Relaxed crystal structures

ZrTiS6 (Pm), relaxed in optB86b-vdW:
{"group": "Pm", "cell": {"a": 5.06, "b": 3.511, "c": 8.9, "beta": 97.11}, "sites": [["Zr", "1a", 0, 0, 0], ["Ti", "1b", 0.4332, 0.5, 0.6913], ["S", "1a", 0.1923, 0, 0.5266], ["S", "1a", 0.4768, 0, 0.8922], ["S", "1a", 0.5975, 0, 0.5233], ["S", "1b", 0.2508, 0.5, 0.1787], ["S", "1b", 0.8377, 0.5, 0.1843], ["S", "1b", 0.9529, 0.5, 0.7863]]}

InSiS3 (P-31m), relaxed in optB86b-vdW:
{"group": "P-31m", "cell": {"a": 6.229, "c": 6.509}, "sites": [["In", "2c", "1/3", "2/3", 0], ["Si", "2e", 0, 0, 0.1741], ["S", "6k", 0.333, 0, 0.2616]]}

SiAsS (P-1), relaxed in optB86b-vdW:
{"group": "P-1", "cell": {"a": 4.33, "b": 5.896, "c": 6.004, "alpha": 67.25, "beta": 78.33, "gamma": 89.91}, "sites": [["Si", "2i", 0.0007, 0.2595, 0.4985], ["As", "2i", 0.4082, 0.0771, 0.3005], ["S", "2i", 0.1373, 0.3984, 0.7545]]}

SiAsS (Pnna), relaxed in optB86b-vdW:
{"group": "Pnna", "cell": {"a": 4.845, "b": 9.728, "c": 11.685}, "sites": [["Si", "4c", 0.25, 0, 0.2382], ["Si", "4d", 0.8134, 0.25, 0.25], ["As", "8e", 0.5748, 0.0941, 0.3734], ["S", "8e", 0.0674, 0.1474, 0.1231]]}

SnS (Pnma), relaxed in optB86b-vdW:
{"group": "Pnma", "cell": {"a": 11.266, "b": 4.015, "c": 4.313}, "sites": [["Sn", "4c", 0.1197, 0.25, 0.1173], ["S", "4c", 0.3522, 0.25, 0.0257]]}

Sb2TeSe2 (R3m), relaxed in optB86b-vdW:
{"group": "R3m", "cell": {"a": 4.137, "c": 29.244}, "sites": [["Sb", "3a", 0, 0, 0], ["Sb", "3a", 0, 0, 0.2075], ["Te", "3a", 0, 0, 0.3943], ["Se", "3a", 0, 0, 0.6029], ["Se", "3a", 0, 0, 0.8219]]}

Ag2HgSe2 (C2/m), relaxed in optB86b-vdW:
{"group": "C2/m", "cell": {"a": 6.275, "b": 5.955, "c": 6.699, "beta": 96.24}, "sites": [["Ag", "4e", 0.25, 0.25, 0], ["Hg", "2c", 0, 0, 0.5], ["Se", "4i", 0.3546, 0, 0.7197]]}

Ag2HgSe2 (P21/c), relaxed in optB86b-vdW:
{"group": "P2_1/c", "cell": {"a": 4.265, "b": 8.275, "c": 6.753, "beta": 107.55}, "sites": [["Hg", "2a", 0, 0, 0], ["Ag", "4e", 0.3866, 0.3515, 0.086], ["Se", "4e", 0.7985, 0.1326, 0.2797]]}
